Relaxed structures from a DFT study of As on P's site at the In core of the 90° Shockley partial in InP (F-43m)

They can include metastable forms and reference structures, such as a clean host or a free molecule. Learned potentials proposed many of the starting structures, and made any amorphous part.

Carriers that the clean core traps (288 In and 288 P atoms, charge -2), relaxed in r2SCAN:
576
Lattice="20.4103 -20.5032 0.021 22.9027 20.5032 -0.0398 0 0 16.707" pbc="T T T"
P 21.237 -17.518 0.044
In 23.628 -16.655 0.033
P 16.283 -14.088 0.032
P 23.52 -14.095 0.016
In 18.701 -13.239 0.025
P 11.414 -10.667 0.036
P 18.675 -10.675 0.014
In 13.84 -9.803 0.012
In 21.089 -9.823 0.005
In 8.95 -6.369 0.027
In 30.711 -6.428 -0.005
P 37.693 -3.915 0.012
P 8.852 -3.814 0.028
In 3.973 -2.986 0.035
P 39.778 -0.447 0.001
In 8.192 0.404 0.045
P 36.893 2.937 0.033
In 39.302 3.851 0.013
P 24.598 6.425 -0.017
P 31.886 6.355 0.025
P 17.443 6.45 -0.012
In 34.309 7.249 0.008
In 19.833 7.294 -0.015
In 27.022 7.266 -0.012
P 19.838 9.844 -0.003
P 27.052 9.828 -0.006
In 15.044 10.64 0.008
In 22.237 10.694 -0.007
In 29.473 10.682 0.006
P 22.185 13.248 0.003
P 29.439 13.245 -0.005
In 17.392 14.046 -0.004
In 24.589 14.1 -0.003
P 24.467 16.654 0
In 19.642 17.499 0.001
P 3.588 -0.444 0.11
In 1.178 0.434 0.081
In 31.887 3.769 0.064
P 15.006 13.183 0.052
In 33.202 -3.079 0.22
In 14.546 0.595 0.192
P 33.945 -0.613 0.837
In 12.059 0.594 1.465
P 35.971 -0.613 1.813
P 12.751 -3.72 1.935
P 29.994 -0.495 1.916
In 12.67 -6.299 2.039
P 27.216 -3.865 2.041
In 29.616 -3.039 2.041
P 22.934 -0.425 2.038
In 25.378 0.447 1.956
P 11.431 3.037 2.014
P 25.707 2.994 2.039
In 28.169 3.817 2.04
In 6.763 3.895 2.043
In 13.792 3.942 2.041
In 9.07 7.279 2.026
P 17.633 -17.508 2.134
In 20.039 -16.65 2.129
P 19.915 -14.094 2.111
P 27.087 -14.061 2.07
In 15.025 -13.273 2.12
In 22.319 -13.242 2.101
P 15.033 -10.689 2.107
P 22.285 -10.684 2.091
P 29.449 -10.684 2.066
In 31.861 -9.902 2.071
In 10.214 -9.765 2.128
In 17.458 -9.828 2.103
In 24.684 -9.822 2.084
P 31.844 -7.369 2.066
P 17.511 -7.259 2.102
P 24.716 -7.267 2.074
P 10.23 -7.177 2.115
In 19.937 -6.405 2.088
In 27.118 -6.421 2.064
P 5.23 -3.822 2.134
P 20.088 -3.844 2.086
In 36.512 -3.122 2.116
In 22.512 -2.965 2.058
In 15.276 -2.928 2.059
P 15.906 -0.442 2.114
In 18.276 0.431 2.1
In 40.858 0.443 2.113
P 4.403 2.975 2.095
P 18.508 2.988 2.073
In 35.544 3.706 2.099
In 20.901 3.863 2.072
P 35.505 6.313 2.087
P 21.003 6.421 2.078
P 28.244 6.389 2.067
P 13.845 6.474 2.07
In 30.679 7.239 2.114
In 16.249 7.27 2.078
In 23.408 7.282 2.078
P 16.245 9.812 2.094
P 23.436 9.84 2.086
P 30.704 9.823 2.094
In 18.632 10.679 2.09
In 25.848 10.695 2.087
P 18.576 13.229 2.103
P 25.813 13.256 2.09
In 20.965 14.092 2.091
In 28.229 14.121 2.092
P 20.833 16.645 2.097
In 23.221 17.509 2.083
P 22.859 20.058 2.091
In 34.227 -6.544 2.19
In 7.651 -2.92 2.159
In 4.814 0.431 2.173
P 33.024 2.881 2.209
P 34.165 -4.014 2.341
P 7.263 -0.379 2.272
In 32.311 0.402 2.517
P 12.324 -0.421 3.857
In 28.813 0.418 3.978
P 30.623 -4.088 4.109
P 23.667 -3.849 4.144
In 26.073 -2.988 4.123
In 11.645 -2.886 4.096
P 26.423 -0.441 4.095
P 39.565 -0.437 4.119
In 37.07 0.407 4.119
P 29.351 2.94 4.149
P 14.928 2.974 4.115
In 10.273 3.935 4.115
In 24.512 3.853 4.138
P 10.261 6.475 4.114
P 21.233 -17.522 4.215
In 23.63 -16.665 4.205
P 16.272 -14.109 4.203
P 23.506 -14.11 4.19
In 18.69 -13.254 4.197
In 25.9 -13.256 4.175
P 11.419 -10.682 4.207
P 18.671 -10.691 4.186
P 25.849 -10.705 4.17
In 28.247 -9.879 4.159
In 13.832 -9.773 4.187
In 21.084 -9.835 4.178
P 21.13 -7.276 4.17
P 28.237 -7.34 4.154
P 13.858 -7.185 4.161
In 30.653 -6.605 4.159
In 16.307 -6.367 4.187
In 23.535 -6.405 4.158
In 9.031 -6.243 4.209
P 37.667 -3.877 4.243
P 16.428 -3.802 4.19
P 9.07 -3.637 4.215
In 3.936 -2.993 4.209
In 18.894 -2.963 4.171
P 3.543 -0.449 4.202
P 19.359 -0.432 4.226
In 1.131 0.427 4.202
In 14.719 0.402 4.191
In 21.79 0.439 4.161
P 22.089 2.991 4.152
P 36.846 2.964 4.176
P 7.883 3.1 4.152
In 17.315 3.839 4.154
In 39.28 3.828 4.168
P 17.409 6.397 4.169
P 24.619 6.417 4.156
P 31.873 6.362 4.224
In 34.311 7.229 4.181
In 12.658 7.286 4.158
In 19.802 7.266 4.167
In 27.043 7.272 4.159
P 12.643 9.82 4.157
P 19.82 9.822 4.18
P 27.082 9.843 4.167
In 15.052 10.616 4.192
In 22.219 10.685 4.174
In 29.505 10.725 4.18
P 15.021 13.146 4.236
P 22.166 13.24 4.182
P 29.511 13.308 4.172
In 17.378 14.075 4.197
In 24.57 14.094 4.175
P 24.435 16.648 4.176
In 19.613 17.525 4.173
In 31.845 3.781 4.287
In 32.919 -3.145 4.407
In 8.377 0.585 4.398
P 32.197 -0.656 4.923
In 10.858 0.588 5.662
P 30.159 -0.668 5.856
P 29.445 -10.693 6.249
In 27.094 -6.46 6.244
P 20.098 -3.85 6.247
P 27.154 -3.908 6.221
In 29.555 -3.159 6.182
In 22.522 -2.978 6.242
P 36.053 -0.454 6.249
P 22.948 -0.439 6.245
In 40.779 0.422 6.235
In 25.359 0.451 6.226
P 11.441 3.038 6.18
P 18.487 2.981 6.246
P 25.695 2.998 6.236
In 20.894 3.845 6.237
In 28.143 3.838 6.227
In 13.829 3.862 6.219
P 13.84 6.417 6.231
P 21 6.407 6.249
In 9.067 7.268 6.215
In 23.407 7.267 6.243
P 22.833 20.074 6.238
P 17.595 -17.52 6.302
In 20.009 -16.671 6.297
P 19.897 -14.109 6.288
P 27.083 -14.073 6.276
In 22.304 -13.259 6.278
In 15.064 -13.236 6.294
P 15.049 -10.663 6.271
P 22.268 -10.699 6.27
In 31.851 -9.887 6.269
In 10.22 -9.778 6.298
In 17.473 -9.821 6.274
In 24.667 -9.837 6.255
P 31.83 -7.357 6.272
P 17.524 -7.259 6.26
P 24.69 -7.285 6.25
P 10.232 -7.187 6.293
In 34.222 -6.529 6.332
In 19.947 -6.407 6.259
In 12.67 -6.304 6.274
P 5.205 -3.851 6.283
P 12.742 -3.718 6.277
In 36.442 -2.989 6.318
In 7.615 -2.926 6.279
In 15.247 -2.912 6.301
P 7.003 -0.437 6.325
In 4.635 0.419 6.318
In 18.121 0.435 6.3
P 4.387 2.977 6.277
In 35.629 3.82 6.305
In 6.76 3.881 6.266
P 28.239 6.404 6.254
P 35.552 6.393 6.272
In 16.232 7.258 6.261
In 30.673 7.255 6.305
P 16.238 9.805 6.286
P 23.433 9.827 6.255
P 30.703 9.833 6.275
In 18.623 10.683 6.267
In 25.846 10.678 6.255
P 18.567 13.235 6.287
P 25.803 13.238 6.256
In 20.953 14.109 6.266
In 28.217 14.099 6.254
P 20.816 16.663 6.267
In 23.205 17.525 6.259
P 34.146 -4.009 6.418
P 15.66 -0.375 6.415
P 33.191 2.967 6.361
In 33.63 0.453 6.69
P 10.582 -0.439 8.035
In 29.175 0.398 8.139
P 26.651 -0.441 8.226
In 25.888 -13.218 8.349
P 25.854 -10.673 8.345
In 28.258 -9.851 8.335
P 28.257 -7.309 8.336
P 13.892 -7.235 8.338
In 23.539 -6.402 8.344
P 30.657 -3.964 8.313
P 16.482 -3.844 8.345
P 23.685 -3.841 8.332
In 18.927 -2.986 8.343
In 26.097 -2.964 8.317
In 11.271 -2.908 8.268
P 19.364 -0.451 8.335
In 21.769 0.441 8.316
P 7.94 2.978 8.332
P 22.075 2.991 8.329
P 29.409 2.953 8.282
P 15.008 3.108 8.331
In 10.298 3.894 8.278
In 17.381 3.908 8.339
In 24.498 3.86 8.324
P 10.259 6.44 8.298
P 24.603 6.417 8.338
P 17.443 6.451 8.347
In 12.659 7.255 8.317
In 19.832 7.296 8.338
In 27.029 7.257 8.345
P 12.649 9.793 8.325
P 27.055 9.82 8.349
In 22.234 10.7 8.342
P 22.178 13.254 8.347
In 24.582 14.105 8.343
P 24.456 16.659 8.337
P 21.218 -17.526 8.385
In 23.611 -16.667 8.38
P 16.275 -14.104 8.386
P 23.505 -14.108 8.366
In 18.69 -13.249 8.38
P 11.419 -10.682 8.392
P 18.67 -10.683 8.368
In 13.841 -9.808 8.368
In 21.083 -9.829 8.36
P 21.129 -7.267 8.353
In 30.656 -6.496 8.352
In 8.951 -6.372 8.382
In 16.331 -6.398 8.354
P 37.63 -3.854 8.409
P 8.854 -3.816 8.382
In 3.963 -2.983 8.378
P 3.549 -0.444 8.438
P 39.671 -0.435 8.351
In 37.192 0.341 8.435
In 1.123 0.421 8.38
In 8.193 0.403 8.397
P 36.862 2.927 8.375
In 31.894 3.761 8.441
In 39.266 3.828 8.364
P 31.889 6.35 8.388
In 34.319 7.228 8.376
P 19.837 9.846 8.35
In 15.038 10.653 8.371
In 29.476 10.676 8.367
P 14.987 13.194 8.42
P 29.441 13.241 8.351
In 17.354 14.105 8.367
In 19.591 17.523 8.356
In 33.008 -3.066 8.494
In 14.546 0.597 8.547
P 33.654 -0.703 8.872
In 12.06 0.596 9.82
P 12.752 -3.723 10.288
P 29.984 -0.509 10.349
In 25.405 0.434 10.315
P 27.088 -14.063 10.422
P 22.28 -10.69 10.445
P 29.454 -10.681 10.419
In 31.866 -9.885 10.428
In 24.678 -9.828 10.439
P 31.854 -7.354 10.422
P 24.706 -7.274 10.432
In 19.939 -6.405 10.443
In 27.107 -6.43 10.423
In 12.67 -6.303 10.392
P 27.197 -3.877 10.412
P 20.095 -3.844 10.443
In 22.521 -2.967 10.418
In 29.595 -3.042 10.408
In 15.277 -2.929 10.411
P 22.951 -0.428 10.394
In 18.277 0.429 10.449
In 40.865 0.43 10.428
P 4.397 2.975 10.441
P 11.43 3.039 10.369
P 18.51 2.986 10.426
P 25.718 2.985 10.396
In 28.183 3.802 10.398
In 6.759 3.894 10.394
In 13.791 3.946 10.396
In 20.903 3.861 10.422
P 21.005 6.418 10.427
P 28.251 6.378 10.423
P 13.845 6.478 10.426
In 9.07 7.283 10.38
In 16.246 7.278 10.435
In 23.408 7.282 10.426
P 23.436 9.841 10.433
In 18.628 10.69 10.437
In 25.847 10.697 10.435
P 18.572 13.238 10.441
P 25.81 13.258 10.435
In 20.96 14.1 10.435
In 28.226 14.124 10.441
P 20.83 16.648 10.427
In 23.215 17.511 10.423
P 22.871 20.058 10.422
P 17.62 -17.515 10.482
In 20.023 -16.66 10.475
P 19.913 -14.1 10.463
In 15.024 -13.282 10.477
In 22.316 -13.248 10.454
P 15.035 -10.694 10.462
In 10.217 -9.773 10.481
In 17.459 -9.829 10.458
P 17.513 -7.26 10.456
P 10.23 -7.183 10.468
In 34.219 -6.442 10.541
P 5.224 -3.819 10.478
In 7.646 -2.918 10.508
In 36.483 -2.881 10.504
P 15.907 -0.443 10.465
P 36.033 -0.4 10.549
In 4.794 0.428 10.503
In 35.577 3.654 10.492
P 35.514 6.284 10.453
In 30.689 7.222 10.483
P 16.242 9.821 10.452
P 30.708 9.81 10.454
P 34.151 -3.915 10.625
P 7.249 -0.378 10.616
P 33.055 2.836 10.561
In 32.398 0.315 10.778
P 12.323 -0.421 12.209
In 11.643 -2.886 12.447
In 28.818 0.421 12.376
In 37.414 0.413 12.445
P 23.511 -14.108 12.542
In 25.904 -13.253 12.528
P 18.681 -10.679 12.541
P 25.856 -10.7 12.524
In 28.254 -9.87 12.511
In 13.831 -9.775 12.538
In 21.092 -9.827 12.534
P 21.135 -7.269 12.527
P 28.249 -7.331 12.51
P 13.858 -7.187 12.514
In 30.663 -6.582 12.509
In 16.306 -6.367 12.539
In 23.54 -6.401 12.518
P 30.649 -4.066 12.473
P 37.701 -3.868 12.54
P 16.427 -3.803 12.542
P 23.674 -3.846 12.51
In 18.893 -2.964 12.522
In 26.082 -2.987 12.499
P 3.555 -0.447 12.548
P 26.427 -0.442 12.473
In 1.146 0.43 12.536
In 14.718 0.401 12.542
In 21.788 0.44 12.507
P 29.363 2.94 12.517
P 14.927 2.973 12.467
P 22.089 2.992 12.503
P 7.881 3.104 12.504
In 17.314 3.838 12.505
In 10.271 3.94 12.468
In 24.512 3.855 12.486
In 39.306 3.854 12.534
P 17.41 6.396 12.519
P 24.618 6.419 12.505
P 10.263 6.481 12.47
In 34.316 7.22 12.529
In 12.659 7.297 12.513
In 19.803 7.264 12.514
In 27.041 7.275 12.504
P 12.646 9.833 12.513
P 19.823 9.819 12.52
P 27.08 9.847 12.516
In 15.048 10.652 12.541
In 22.22 10.685 12.521
In 29.504 10.727 12.53
P 22.169 13.24 12.523
P 29.508 13.31 12.523
In 17.388 14.094 12.535
In 24.571 14.095 12.522
P 24.438 16.649 12.517
In 19.656 17.521 12.532
P 21.23 -17.52 12.563
In 23.628 -16.665 12.554
P 16.296 -14.087 12.559
In 18.708 -13.239 12.55
P 11.42 -10.688 12.562
In 9.029 -6.241 12.558
P 9.066 -3.634 12.565
In 3.937 -2.992 12.556
P 19.357 -0.432 12.576
P 39.834 -0.434 12.577
P 36.91 2.964 12.578
In 31.882 3.719 12.643
P 31.889 6.319 12.586
P 15.02 13.188 12.575
In 32.951 -3.104 12.73
In 8.367 0.586 12.745
P 32.286 -0.618 13.364
In 10.852 0.588 14.009
P 30.217 -0.632 14.247
In 29.609 -3.118 14.546
P 36.245 -0.463 14.541
P 11.438 3.037 14.531
P 19.916 -14.093 14.643
P 27.088 -14.066 14.63
In 15.074 -13.225 14.643
In 22.321 -13.245 14.633
P 15.052 -10.654 14.625
P 22.283 -10.686 14.624
P 29.456 -10.677 14.603
In 31.86 -9.863 14.625
In 10.217 -9.773 14.644
In 17.477 -9.815 14.627
In 24.682 -9.824 14.609
P 17.524 -7.254 14.614
P 24.711 -7.271 14.607
P 31.853 -7.326 14.623
P 10.229 -7.183 14.643
In 19.947 -6.403 14.613
In 27.116 -6.442 14.6
In 12.668 -6.303 14.625
P 27.205 -3.89 14.589
P 5.203 -3.847 14.635
P 20.093 -3.847 14.602
P 12.739 -3.718 14.628
In 22.515 -2.974 14.597
In 36.533 -3.011 14.626
In 7.613 -2.924 14.631
P 22.928 -0.435 14.6
In 18.118 0.436 14.65
In 25.33 0.464 14.574
In 40.967 0.455 14.643
P 4.386 2.982 14.63
P 18.486 2.981 14.597
P 25.69 3.007 14.588
In 20.892 3.847 14.587
In 6.76 3.887 14.62
In 13.828 3.861 14.571
In 28.137 3.858 14.568
P 13.84 6.416 14.582
P 20.999 6.409 14.599
P 28.234 6.418 14.603
P 35.56 6.408 14.632
In 9.072 7.281 14.57
In 16.232 7.261 14.607
In 23.405 7.27 14.592
In 30.675 7.252 14.641
P 16.24 9.808 14.625
P 23.431 9.83 14.606
P 30.702 9.831 14.623
In 18.631 10.669 14.61
In 25.844 10.681 14.605
P 18.587 13.216 14.613
P 25.801 13.241 14.607
In 20.973 14.092 14.62
In 28.215 14.103 14.604
P 20.853 16.643 14.622
In 23.238 17.516 14.62
P 22.966 20.072 14.634
P 17.632 -17.506 14.671
In 20.037 -16.652 14.659
In 34.244 -6.491 14.684
In 15.244 -2.912 14.652
P 7.002 -0.435 14.679
In 4.633 0.423 14.672
In 35.674 3.842 14.653
P 34.202 -3.951 14.762
P 15.659 -0.376 14.766
P 33.249 2.923 14.751
In 33.912 0.431 15.066
P 10.58 -0.438 16.385
In 29.115 0.435 16.455
In 11.27 -2.906 16.621
P 26.619 -0.428 16.574
In 37.375 0.391 16.619
P 29.396 2.977 16.629
In 10.297 3.893 16.63
In 25.902 -13.199 16.703
P 25.877 -10.65 16.699
In 28.282 -9.816 16.689
P 21.134 -7.261 16.706
P 28.307 -7.264 16.69
P 13.89 -7.231 16.691
In 16.328 -6.396 16.707
In 23.544 -6.397 16.695
P 30.791 -3.867 16.675
P 16.476 -3.842 16.698
P 23.688 -3.836 16.683
In 18.919 -2.983 16.696
In 26.098 -2.957 16.661
P 19.353 -0.449 16.69
In 21.754 0.449 16.669
P 7.938 2.98 16.685
P 22.069 2.997 16.683
P 15.007 3.106 16.682
In 17.381 3.907 16.69
In 24.49 3.869 16.673
P 10.259 6.44 16.65
In 12.661 7.252 16.668
P 12.651 9.792 16.674
